Relaxed structures from a DFT study of interstitial Na at the single Shockley stacking fault (3,1) on (0001) in SiC (P63mc); 4H polytype

They can include metastable forms, forms that only their symmetry keeps from distorting, and reference structures, such as a clean host or a free molecule. Many lattices were held, and may come from another functional. Learned potentials proposed many of the starting structures, and made any amorphous part.

A periodic cell with the fault and a point defect at one site (144 C, 1 Na and 144 Si atoms, charge +1), relaxed in r2SCAN:
289
Lattice="9.2277 -5.3276 0 0 10.6552 0 -1.538 -0.8879 30.2142" pbc="T T T"
Si 7.691 -2.664 -0.003
Si 0.001 0 -0.003
Si 3.077 0 -0.003
Si 1.539 2.664 -0.003
Si 7.691 2.664 -0.003
Si 6.153 5.328 -0.003
Si 1.539 7.991 -0.003
C 4.614 -2.664 1.889
C 7.69 -2.664 1.89
C 0 0 1.89
C 3.076 0 1.89
C 6.152 0 1.889
C 1.538 2.664 1.89
C 4.614 2.664 1.889
C 7.69 2.663 1.89
C 0 5.327 1.889
C 3.076 5.327 1.889
C 6.152 5.327 1.89
C 1.538 7.991 1.89
Si 7.689 -4.44 2.507
Si 3.076 -1.776 2.506
Si 6.151 -1.776 2.506
Si 1.538 0.888 2.507
Si 4.614 0.888 2.506
Si 7.689 0.887 2.506
Si 0 3.551 2.507
Si 3.076 3.552 2.506
Si 6.151 3.551 2.506
Si 1.538 6.215 2.506
Si 4.613 6.215 2.506
Si 0 8.879 2.507
C 7.688 -4.44 4.396
C 3.074 -1.777 4.395
C 6.15 -1.777 4.394
C 1.537 0.887 4.396
C 4.613 0.887 4.394
C 7.688 0.886 4.394
C -0.002 3.551 4.395
C 3.075 3.551 4.395
C 6.15 3.551 4.395
C 1.537 6.214 4.394
C 4.612 6.215 4.394
C -0.002 8.878 4.396
Si 6.148 -3.552 5.017
Si 1.537 -0.889 5.017
Si 4.612 -0.889 5.017
Si 7.688 -0.89 5.018
Si -0.002 1.775 5.018
Si 3.076 1.776 5.017
Si 6.151 1.775 5.017
Si 1.537 4.438 5.018
Si 4.612 4.439 5.017
Si 7.688 4.438 5.017
Si -0.002 7.1 5.017
Si 3.074 7.102 5.017
C 6.146 -3.551 6.912
C 1.536 -0.89 6.914
C 4.611 -0.888 6.914
C 7.687 -0.891 6.914
C -0.002 1.775 6.914
C 3.078 1.777 6.912
C 6.152 1.774 6.914
C 1.537 4.436 6.914
C 4.613 4.44 6.914
C 7.688 4.438 6.914
C -0.002 7.097 6.912
C 3.072 7.102 6.914
Si 7.683 -4.438 7.522
Si 3.075 -1.778 7.527
Si 6.147 -1.776 7.529
Si 1.542 0.889 7.521
Si 4.615 0.888 7.528
Si 7.688 0.883 7.528
Si 6.149 3.55 7.527
Si -0.002 3.551 7.527
Si 3.077 3.552 7.528
Si 1.536 6.211 7.529
Si 4.609 6.216 7.528
Si -0.002 8.872 7.522
C 7.68 -4.436 9.413
C 3.078 -1.779 9.421
C 6.146 -1.774 9.422
C 1.546 0.892 9.413
C 4.618 0.889 9.422
C 7.689 0.881 9.422
C 6.148 3.549 9.421
C -0.001 3.554 9.421
C 3.08 3.553 9.422
C 1.537 6.208 9.422
C 4.608 6.217 9.422
C -0.001 8.867 9.413
Si 7.685 -2.654 10.033
Si -0.001 -0.001 9.994
Si 3.086 -0.004 10.033
Si 1.54 2.673 10.033
Si 7.681 2.654 10.033
Si 6.14 5.324 10.033
Si 1.545 7.981 10.033
Si 4.614 -2.666 10.052
Si 6.151 -0.001 10.052
Si 4.612 2.662 10.051
Si -0.001 5.327 10.052
Si 3.075 5.326 10.052
C 7.676 -2.63 11.935
C 0 -0.001 11.852
C 3.112 -0.006 11.935
C 7.667 2.634 11.935
C 1.551 2.697 11.935
C 6.115 5.321 11.935
C 1.561 7.962 11.935
C 4.612 -2.664 11.956
C 6.152 -0.001 11.954
C 4.616 2.664 11.956
C 0 5.325 11.956
C 3.076 5.327 11.954
Si 7.59 -4.383 12.494
Si 1.637 0.944 12.494
Si 0 8.763 12.494
Si 3.08 -1.779 12.58
Si 6.138 -1.763 12.584
Si 4.633 0.892 12.584
Si 7.685 0.868 12.585
Si 6.148 3.549 12.58
Si 0 3.555 12.58
Si 3.09 3.565 12.584
Si 1.543 6.196 12.585
Si 4.595 6.22 12.585
Na -0.001 -0.002 13.837
C 7.61 -4.394 14.513
C 3.108 -1.794 14.477
C 6.149 -1.767 14.478
C 1.618 0.933 14.513
C 4.625 0.886 14.477
C 7.684 0.879 14.478
C 6.121 3.533 14.477
C 0.001 3.587 14.478
C 3.081 3.561 14.477
C 1.545 6.207 14.478
C 4.605 6.214 14.478
C 0.001 8.786 14.513
Si 6.107 -3.526 15.131
Si 4.628 -0.881 15.115
Si 7.678 -0.881 15.115
Si 3.122 1.802 15.131
Si 6.152 1.76 15.115
Si 1.552 4.447 15.115
Si 4.602 4.446 15.115
Si 0.001 7.05 15.131
Si 3.077 7.088 15.115
Si 1.635 -0.944 15.193
Si 0.001 1.886 15.193
Si 7.594 4.383 15.194
C 6.143 -3.546 17.013
C 1.552 -0.895 17.038
C 4.616 -0.886 17.001
C 7.69 -0.889 17.001
C 0.002 1.79 17.038
C 3.089 1.782 17.013
C 6.155 1.775 17.001
C 1.542 4.439 17.001
C 4.616 4.442 17.001
C 7.679 4.432 17.039
C 0.002 7.091 17.013
C 3.076 7.102 17.001
Si 4.609 -2.66 17.647
Si 0.002 0 17.647
Si 6.154 0 17.642
Si 4.623 2.668 17.648
Si 0.002 5.319 17.647
Si 3.078 5.328 17.642
Si 7.678 -2.656 17.656
Si 3.092 0.008 17.655
Si 7.692 2.648 17.656
Si 1.554 2.672 17.655
Si 6.14 5.335 17.656
Si 1.54 7.975 17.656
C 4.612 -2.661 19.532
C 7.688 -2.662 19.535
C 0.003 0 19.529
C 3.082 0.003 19.535
C 6.155 0 19.528
C 1.545 2.665 19.535
C 4.62 2.666 19.532
C 7.693 2.66 19.535
C 0.003 5.323 19.532
C 3.078 5.328 19.528
C 6.151 5.331 19.535
C 1.54 7.987 19.535
Si 6.15 -3.549 20.168
Si 1.542 -0.889 20.165
Si 4.618 -0.887 20.167
Si 7.691 -0.887 20.167
Si 0.002 1.777 20.164
Si 3.082 1.778 20.168
Si 6.154 1.775 20.167
Si 1.542 4.44 20.167
Si 4.615 4.44 20.167
Si 7.691 4.439 20.165
Si 0.002 7.099 20.168
Si 3.079 7.102 20.167
C 1.54 -0.888 22.049
C 0.002 1.776 22.049
C 7.691 4.44 22.049
C 6.152 -3.551 22.052
C 4.616 -0.888 22.052
C 7.691 -0.888 22.052
C 3.079 1.776 22.052
C 6.153 1.775 22.052
C 1.54 4.44 22.052
C 4.615 4.44 22.052
C 0.002 7.102 22.052
C 3.078 7.103 22.052
Si 4.615 -2.664 22.679
Si 7.691 -2.664 22.678
Si 0.002 0 22.677
Si 3.078 0 22.678
Si 6.153 0 22.679
Si 1.54 2.664 22.678
Si 4.616 2.664 22.679
Si 7.691 2.663 22.678
Si 0.002 5.327 22.679
Si 3.078 5.327 22.679
Si 6.153 5.328 22.678
Si 1.54 7.991 22.678
C 4.615 -2.664 24.559
C 7.691 -2.664 24.558
C 0.001 0 24.557
C 3.077 0 24.558
C 6.153 0 24.559
C 1.539 2.664 24.558
C 4.615 2.664 24.559
C 7.691 2.664 24.558
C 0.001 5.327 24.559
C 3.077 5.328 24.559
C 6.153 5.327 24.558
C 1.539 7.992 24.558
Si 7.691 -4.44 25.189
Si 3.077 -1.776 25.19
Si 6.153 -1.776 25.189
Si 1.539 0.888 25.189
Si 4.615 0.888 25.19
Si 7.691 0.888 25.19
Si 0.001 3.552 25.19
Si 3.077 3.552 25.19
Si 6.153 3.552 25.19
Si 1.539 6.216 25.19
Si 4.615 6.216 25.19
Si 0.001 8.879 25.189
C 7.691 -4.44 27.078
C 3.077 -1.776 27.078
C 6.153 -1.776 27.078
C 1.539 0.888 27.078
C 4.615 0.888 27.078
C 7.691 0.888 27.078
C 0.001 3.552 27.078
C 3.077 3.552 27.078
C 6.153 3.552 27.078
C 1.539 6.216 27.078
C 4.615 6.216 27.078
C 0.001 8.88 27.078
Si 4.615 -2.664 27.7
Si 7.691 -2.664 27.7
Si 0.001 0 27.7
Si 3.077 0 27.7
Si 6.153 0 27.7
Si 1.539 2.664 27.7
Si 4.615 2.664 27.7
Si 7.691 2.664 27.7
Si 0.001 5.328 27.7
Si 3.077 5.328 27.7
Si 6.153 5.328 27.7
Si 1.539 7.992 27.7
C 4.615 -2.664 29.584
C 7.691 -2.664 29.585
C 0.001 0 29.585
C 3.077 0 29.584
C 6.153 0 29.584
C 1.539 2.664 29.584
C 4.615 2.664 29.585
C 7.691 2.664 29.585
C 0.001 5.328 29.584
C 3.077 5.328 29.584
C 6.153 5.328 29.585
C 1.539 7.992 29.584
Si 3.077 -3.552 30.211
Si 4.615 -0.888 30.211
Si 3.077 1.776 30.211
Si -1.537 4.44 30.211
Si 1.539 4.44 30.211

A periodic cell with the fault and a point defect at one site (144 C, 1 Na and 144 Si atoms, charge +1), relaxed in r2SCAN:
289
Lattice="9.2277 -5.3276 0 0 10.6552 0 -1.538 -0.8879 30.2142" pbc="T T T"
C 0.001 0.001 1.782
C 4.614 -2.662 1.886
C 7.678 -2.628 1.865
C 3.113 -0.005 1.865
C 6.153 0.001 1.883
C 7.668 2.636 1.864
C 1.552 2.699 1.865
C 4.617 2.666 1.886
C 0.001 5.327 1.886
C 3.077 5.328 1.883
C 6.116 5.323 1.864
C 1.562 7.964 1.865
Si 7.591 -4.381 2.422
Si 1.637 0.945 2.423
Si 0.001 8.765 2.422
Si 3.081 -1.777 2.509
Si 6.139 -1.761 2.513
Si 4.634 0.894 2.513
Si 7.685 0.87 2.513
Si 0.001 3.557 2.509
Si 3.091 3.567 2.513
Si 6.149 3.55 2.509
Si 1.544 6.197 2.513
Si 4.595 6.221 2.513
Na -0.003 -0.001 3.768
C 7.609 -4.392 4.44
C 3.108 -1.794 4.406
C 6.148 -1.765 4.405
C 1.617 0.934 4.439
C 4.624 0.886 4.405
C 7.683 0.88 4.405
C 6.12 3.534 4.406
C 0 3.589 4.406
C 3.08 3.562 4.405
C 1.545 6.208 4.405
C 4.603 6.214 4.405
C 0 8.786 4.44
Si 4.627 -0.881 5.048
Si 7.678 -0.879 5.048
Si 6.151 1.762 5.048
Si 1.55 4.448 5.048
Si 4.601 4.446 5.048
Si 3.077 7.089 5.048
Si 6.105 -3.525 5.062
Si 1.634 -0.944 5.126
Si 3.121 1.802 5.061
Si -0.001 1.887 5.126
Si 7.593 4.384 5.127
Si 0 7.05 5.062
C 6.14 -3.545 6.949
C 4.614 -0.886 6.941
C 7.688 -0.889 6.941
C 3.086 1.782 6.949
C 6.153 1.775 6.941
C 1.539 4.439 6.941
C 4.613 4.441 6.941
C -0.001 7.09 6.949
C 3.074 7.102 6.941
C 1.549 -0.895 6.977
C -0.001 1.789 6.977
C 7.678 4.433 6.978
Si 7.677 -4.433 7.583
Si 3.09 -1.785 7.592
Si 6.15 -1.772 7.578
Si 1.549 0.895 7.583
Si 4.617 0.887 7.578
Si 7.687 0.885 7.578
Si 6.136 3.543 7.592
Si 0 3.569 7.592
Si 3.077 3.555 7.578
Si 1.54 6.212 7.578
Si 4.609 6.215 7.578
Si 0 8.865 7.583
C 7.687 -4.439 9.458
C 3.08 -1.779 9.464
C 6.151 -1.774 9.457
C 1.54 0.889 9.458
C 4.614 0.887 9.457
C 7.688 0.887 9.457
C 6.146 3.548 9.464
C -0.001 3.557 9.464
C 3.075 3.553 9.457
C 1.539 6.215 9.457
C 4.612 6.214 9.457
C -0.001 8.877 9.458
Si 4.617 -2.666 10.096
Si 7.688 -2.662 10.094
Si -0.001 0 10.09
Si 3.078 -0.001 10.094
Si 6.151 0 10.094
Si 1.538 2.666 10.094
Si 4.61 2.662 10.096
Si 7.688 2.662 10.094
Si -0.001 5.332 10.096
Si 3.075 5.327 10.094
Si 6.149 5.327 10.094
Si 1.539 7.989 10.094
C 4.615 -2.665 11.98
C 7.69 -2.663 11.979
C 0 0 11.976
C 3.076 0 11.978
C 6.152 0 11.98
C 1.538 2.664 11.978
C 4.612 2.663 11.98
C 7.689 2.664 11.978
C 0 5.33 11.98
C 3.076 5.328 11.979
C 6.151 5.327 11.978
C 1.538 7.991 11.979
Si 7.69 -4.44 12.604
Si 3.076 -1.776 12.605
Si 6.152 -1.776 12.606
Si 1.538 0.888 12.604
Si 4.613 0.888 12.606
Si 7.689 0.889 12.606
Si 0 3.553 12.605
Si 3.075 3.552 12.606
Si 6.151 3.552 12.605
Si 1.538 6.216 12.606
Si 4.614 6.215 12.606
Si 0 8.88 12.604
C 7.69 -4.439 14.486
C 3.076 -1.776 14.487
C 6.152 -1.776 14.487
C 1.538 0.888 14.486
C 4.614 0.888 14.487
C 7.69 0.888 14.487
C 0 3.552 14.486
C 3.076 3.552 14.487
C 6.152 3.552 14.486
C 1.538 6.216 14.487
C 4.614 6.216 14.487
C 0 8.88 14.486
Si 6.152 -3.552 15.112
Si 1.538 -0.888 15.112
Si 4.614 -0.888 15.113
Si 7.69 -0.888 15.113
Si 0 1.776 15.112
Si 3.076 1.776 15.112
Si 6.152 1.776 15.113
Si 1.538 4.44 15.113
Si 4.614 4.44 15.113
Si 7.69 4.44 15.112
Si 0 7.104 15.112
Si 3.076 7.104 15.113
C 6.152 -3.552 16.995
C 1.538 -0.888 16.995
C 4.614 -0.888 16.996
C 7.69 -0.888 16.996
C 0 1.776 16.995
C 3.076 1.776 16.995
C 6.152 1.776 16.996
C 1.538 4.44 16.996
C 4.614 4.44 16.996
C 7.69 4.44 16.995
C 0 7.104 16.995
C 3.076 7.104 16.996
Si 4.614 -2.664 17.624
Si 7.69 -2.664 17.624
Si 0 0 17.623
Si 3.076 0 17.624
Si 6.152 0 17.624
Si 1.538 2.664 17.624
Si 4.614 2.664 17.624
Si 7.69 2.664 17.624
Si 0 5.328 17.624
Si 3.076 5.328 17.624
Si 6.152 5.328 17.624
Si 1.538 7.992 17.624
C 4.613 -2.664 19.514
C 7.689 -2.664 19.513
C -0.001 0 19.513
C 3.075 0 19.513
C 6.151 0 19.514
C 1.537 2.663 19.513
C 4.613 2.664 19.513
C 7.689 2.664 19.513
C -0.001 5.327 19.514
C 3.075 5.327 19.513
C 6.151 5.327 19.514
C 1.537 7.991 19.513
Si 6.151 -3.552 20.139
Si 1.537 -0.888 20.139
Si 4.613 -0.888 20.138
Si 7.689 -0.888 20.139
Si -0.001 1.775 20.139
Si 3.075 1.776 20.138
Si 6.151 1.776 20.139
Si 1.537 4.439 20.138
Si 4.613 4.439 20.139
Si 7.689 4.439 20.139
Si -0.001 7.103 20.139
Si 3.075 7.103 20.139
C 6.15 -3.552 22.031
C 1.537 -0.888 22.031
C 4.613 -0.888 22.03
C 7.688 -0.889 22.03
C -0.001 1.775 22.03
C 3.075 1.775 22.03
C 6.151 1.775 22.031
C 1.537 4.439 22.03
C 4.612 4.439 22.031
C 7.688 4.439 22.031
C -0.001 7.103 22.031
C 3.074 7.103 22.03
Si 4.612 -2.664 22.648
Si 7.689 -2.664 22.649
Si -0.001 0 22.649
Si 3.075 0 22.648
Si 6.151 -0.001 22.648
Si 1.537 2.664 22.648
Si 4.613 2.663 22.649
Si 7.689 2.663 22.649
Si -0.001 5.327 22.648
Si 3.074 5.327 22.648
Si 6.15 5.327 22.649
Si 1.537 7.991 22.649
C 4.613 -2.663 24.537
C 7.689 -2.664 24.537
C 0 0 24.538
C 3.076 0 24.537
C 6.151 -0.001 24.537
C 1.538 2.664 24.537
C 4.613 2.664 24.537
C 7.689 2.663 24.538
C 0 5.327 24.537
C 3.075 5.328 24.537
C 6.151 5.328 24.538
C 1.537 7.991 24.537
Si 7.69 -4.439 25.16
Si 3.075 -1.775 25.16
Si 6.151 -1.776 25.16
Si 1.54 0.889 25.159
Si 4.614 0.888 25.16
Si 7.689 0.886 25.159
Si 0 3.551 25.16
Si 3.076 3.553 25.16
Si 6.151 3.552 25.16
Si 1.537 6.215 25.16
Si 4.612 6.217 25.159
Si 0 8.879 25.16
C 7.691 -4.439 27.057
C 3.076 -1.773 27.057
C 6.151 -1.777 27.057
C 1.543 0.891 27.055
C 4.617 0.888 27.057
C 7.691 0.884 27.055
C 0.002 3.551 27.057
C 3.078 3.554 27.057
C 6.152 3.552 27.057
C 1.537 6.216 27.057
C 4.611 6.219 27.055
C 0.001 8.88 27.057
Si 4.612 -2.662 27.671
Si 7.691 -2.662 27.67
Si 0.006 0.004 27.664
Si 3.08 0.003 27.672
Si 6.153 -0.003 27.671
Si 1.542 2.666 27.671
Si 4.614 2.664 27.67
Si 7.691 2.658 27.664
Si 0 5.325 27.671
Si 3.074 5.33 27.671
Si 6.147 5.331 27.664
Si 1.54 7.992 27.67
C 4.611 -2.659 29.565
C 7.692 -2.659 29.564
C 0.011 0.007 29.556
C 3.082 0.004 29.565
C 6.153 -0.004 29.565
C 1.545 2.668 29.565
C 4.613 2.664 29.564
C 7.692 2.654 29.556
C 0.002 5.323 29.565
C 3.073 5.332 29.565
C 6.144 5.334 29.556
C 1.543 7.991 29.564
Si 7.691 4.441 30.137
Si 3.078 -3.551 30.195
Si 6.15 -3.539 30.176
Si 1.551 -0.889 30.176
Si 4.615 -0.887 30.195
Si 0.005 1.788 30.176
Si 3.077 1.777 30.195
Si 6.146 1.769 30.176
Si -1.536 4.442 30.195
Si 1.54 4.441 30.195
Si 4.604 4.438 30.176
Si 0.01 7.096 30.176

A periodic cell with the fault and a point defect at one site (144 C, 1 Na and 144 Si atoms, charge +1), relaxed in r2SCAN:
289
Lattice="9.2277 -5.3276 0 0 10.6552 0 -1.538 -0.8879 30.2142" pbc="T T T"
Si 4.627 -2.671 0.013
Si 7.678 -2.669 0.013
Si 6.199 -0.026 0.026
Si 7.704 2.658 0.012
Si 0 5.343 0.012
Si 6.154 5.343 0.012
Si 9.182 5.302 0.026
Si 3.077 5.382 0.026
Si 1.527 7.984 0.013
Si 3.077 -0.111 0.091
Si 1.442 2.72 0.091
Si 4.711 2.72 0.09
C 4.618 -2.661 1.905
C 7.692 -2.664 1.905
C -0.009 -0.005 1.913
C 3.078 -0.012 1.942
C 6.166 -0.005 1.913
C 1.529 2.672 1.942
C 4.628 2.672 1.941
C 7.692 2.663 1.905
C 0.004 5.33 1.905
C 3.078 5.342 1.913
C 6.153 5.33 1.905
C 1.539 7.994 1.905
Si 7.688 -4.438 2.542
Si 6.156 -1.778 2.542
Si 1.528 0.882 2.547
Si 4.628 0.883 2.547
Si 7.696 0.89 2.542
Si 3.078 3.567 2.547
Si 1.538 6.22 2.542
Si 4.618 6.221 2.542
Si 0.001 8.877 2.542
Si 3.078 -1.791 2.556
Si -0.013 3.562 2.556
Si 6.169 3.562 2.556
C 7.691 -4.437 4.421
C 3.079 -1.78 4.428
C 6.154 -1.776 4.421
C 1.539 0.888 4.422
C 4.619 0.888 4.422
C 7.694 0.891 4.421
C -0.002 3.556 4.428
C 3.079 3.556 4.422
C 6.16 3.556 4.428
C 1.54 6.218 4.421
C 4.618 6.218 4.421
C 0.003 8.88 4.421
Si 6.155 -3.55 5.059
Si 1.54 -0.889 5.058
Si 4.617 -0.889 5.058
Si 7.689 -0.884 5.06
Si 0 1.778 5.058
Si 3.079 1.777 5.055
Si 6.157 1.778 5.058
Si 1.539 4.443 5.058
Si 4.618 4.443 5.058
Si 7.696 4.443 5.06
Si 0.003 7.105 5.059
Si 3.079 7.101 5.06
C 6.154 -3.551 6.944
C 1.54 -0.887 6.943
C 4.616 -0.887 6.943
C 7.69 -0.886 6.944
C 0.002 1.777 6.943
C 3.078 1.777 6.94
C 6.154 1.777 6.943
C 1.54 4.441 6.943
C 4.616 4.441 6.943
C 7.693 4.442 6.944
C 0.002 7.105 6.944
C 3.078 7.103 6.944
Si 7.692 -4.438 7.57
Si 3.078 -1.776 7.569
Si 6.153 -1.775 7.57
Si 1.54 0.889 7.568
Si 4.616 0.889 7.568
Si 7.692 0.89 7.57
Si 0.001 3.553 7.569
Si 3.078 3.553 7.568
Si 6.155 3.553 7.569
Si 1.54 6.216 7.57
Si 4.616 6.216 7.57
Si 0.002 8.88 7.57
C 3.078 -1.775 9.45
C 1.54 0.889 9.449
C 4.616 0.889 9.449
C 0.002 3.553 9.45
C 3.078 3.552 9.449
C 6.154 3.553 9.449
C 7.692 -4.439 9.45
C 6.153 -1.775 9.45
C 7.692 0.889 9.45
C 1.54 6.216 9.45
C 4.616 6.216 9.45
C 0.002 8.88 9.45
Si 4.616 -2.663 10.081
Si 7.692 -2.663 10.081
Si 0.002 0.001 10.081
Si 3.078 0.001 10.08
Si 6.153 0.001 10.081
Si 1.54 2.665 10.08
Si 4.616 2.665 10.08
Si 7.692 2.665 10.081
Si 0.002 5.328 10.081
Si 3.078 5.328 10.081
Si 6.154 5.328 10.081
Si 1.54 7.992 10.081
C 4.615 -2.664 11.97
C 7.691 -2.663 11.969
C 0.002 0 11.969
C 3.077 0 11.969
C 6.153 0 11.969
C 1.539 2.664 11.969
C 4.615 2.664 11.969
C 7.691 2.664 11.97
C 0.001 5.328 11.97
C 3.077 5.328 11.969
C 6.153 5.328 11.97
C 1.539 7.992 11.97
Si 7.691 -4.439 12.592
Si 3.077 -1.776 12.591
Si 6.153 -1.776 12.591
Si 1.539 0.888 12.591
Si 4.615 0.888 12.591
Si 7.691 0.888 12.591
Si 0.001 3.552 12.592
Si 3.077 3.552 12.591
Si 6.153 3.552 12.591
Si 1.539 6.216 12.592
Si 4.615 6.216 12.591
Si 0.001 8.88 12.592
C 7.691 -4.44 14.477
C 3.077 -1.776 14.477
C 6.153 -1.776 14.477
C 1.539 0.888 14.477
C 4.615 0.888 14.477
C 7.691 0.888 14.477
C 0.001 3.552 14.477
C 3.077 3.552 14.477
C 6.153 3.552 14.477
C 1.539 6.216 14.477
C 4.615 6.216 14.477
C 0.001 8.88 14.477
Si 6.152 -3.552 15.098
Si 1.539 -0.888 15.098
Si 4.614 -0.888 15.098
Si 7.69 -0.888 15.098
Si 0.001 1.776 15.098
Si 3.076 1.776 15.098
Si 6.152 1.776 15.098
Si 1.539 4.44 15.098
Si 4.615 4.44 15.098
Si 7.69 4.44 15.098
Si 0.001 7.103 15.098
Si 3.077 7.104 15.098
C 6.151 -3.552 16.985
C 1.537 -0.888 16.986
C 4.613 -0.889 16.985
C 7.689 -0.889 16.985
C 0 1.775 16.986
C 3.075 1.775 16.985
C 6.151 1.775 16.985
C 1.538 4.439 16.985
C 4.613 4.439 16.985
C 7.689 4.439 16.985
C 0 7.103 16.985
C 3.075 7.103 16.985
Si 4.613 -2.665 17.609
Si 7.689 -2.664 17.609
Si -0.001 -0.001 17.61
Si 3.075 -0.001 17.61
Si 6.151 -0.001 17.609
Si 1.537 2.663 17.61
Si 4.613 2.663 17.609
Si 7.689 2.663 17.609
Si -0.001 5.327 17.609
Si 3.075 5.327 17.609
Si 6.151 5.327 17.609
Si 1.537 7.991 17.609
C 4.612 -2.666 19.503
C 7.688 -2.665 19.503
C -0.002 -0.002 19.504
C 3.075 -0.002 19.504
C 6.151 -0.001 19.502
C 1.536 2.663 19.504
C 4.612 2.663 19.503
C 7.687 2.662 19.503
C -0.002 5.327 19.503
C 3.074 5.327 19.502
C 6.149 5.326 19.503
C 1.536 7.99 19.503
Si 6.15 -3.554 20.124
Si 1.536 -0.89 20.124
Si 4.614 -0.89 20.123
Si 7.688 -0.889 20.124
Si -0.002 1.775 20.124
Si 3.074 1.775 20.124
Si 6.15 1.774 20.124
Si 1.536 4.441 20.123
Si 4.611 4.439 20.124
Si 7.686 4.437 20.123
Si -0.002 7.103 20.124
Si 3.074 7.103 20.124
C 6.15 -3.555 22.02
C 1.536 -0.89 22.021
C 4.616 -0.892 22.018
C 7.689 -0.889 22.02
C -0.003 1.775 22.021
C 3.074 1.775 22.021
C 6.149 1.773 22.02
C 1.536 4.443 22.018
C 4.609 4.439 22.02
C 7.683 4.436 22.018
C -0.004 7.104 22.02
C 3.075 7.104 22.02
Si 4.615 -2.667 22.635
Si 7.687 -2.665 22.634
Si -0.007 -0.004 22.629
Si 3.079 -0.004 22.629
Si 6.152 -0.003 22.635
Si 1.536 2.669 22.629
Si 4.612 2.663 22.634
Si 7.684 2.661 22.636
Si -0.002 5.33 22.635
Si 3.073 5.33 22.636
Si 6.147 5.324 22.635
Si 1.536 7.989 22.634
C 4.617 -2.668 24.529
C 7.685 -2.663 24.528
C -0.011 -0.006 24.521
C 3.083 -0.006 24.52
C 6.155 -0.004 24.529
C 1.536 2.674 24.52
C 4.615 2.665 24.528
C 7.684 2.66 24.529
C -0.002 5.332 24.529
C 3.074 5.332 24.529
C 6.145 5.324 24.529
C 1.536 7.987 24.528
Si 7.677 -4.438 25.14
Si 3.078 -1.788 25.14
Si 1.536 0.887 25.102
Si 4.624 0.89 25.14
Si -0.01 3.559 25.14
Si 3.082 3.56 25.14
Si -0.005 8.868 25.14
Si 6.15 -1.776 25.159
Si 7.688 0.887 25.158
Si 6.151 3.551 25.159
Si 1.536 6.214 25.159
Si 4.612 6.215 25.158
C 7.653 -4.434 27.042
C 3.089 -1.81 27.043
C 1.537 0.888 26.96
C 4.65 0.893 27.042
C -0.023 3.58 27.043
C 3.098 3.58 27.042
C -0.014 8.845 27.043
C 6.153 -1.777 27.064
C 7.69 0.888 27.061
C 6.15 3.551 27.064
C 1.538 6.218 27.064
C 4.614 6.216 27.061
Si -0.1 -0.057 27.601
Si 3.174 -0.057 27.601
Si 1.538 2.778 27.601
Si 4.628 -2.678 27.691
Si 7.686 -2.662 27.687
Si 6.171 -0.005 27.691
Si 7.676 2.65 27.691
Si 4.617 2.666 27.687
Si -0.005 5.347 27.691
Si 3.081 5.347 27.691
Si 6.132 5.323 27.691
Si 1.538 7.987 27.687
Na 1.537 0.887 28.946
C 4.619 -2.673 29.584
C 7.659 -2.645 29.584
C -0.081 -0.046 29.618
C 3.157 -0.046 29.618
C 6.163 0.003 29.583
C 4.646 2.683 29.584
C 7.687 2.654 29.584
C 1.539 2.757 29.618
C -0.006 5.337 29.584
C 3.084 5.337 29.584
C 6.142 5.33 29.584
C 1.539 7.956 29.584
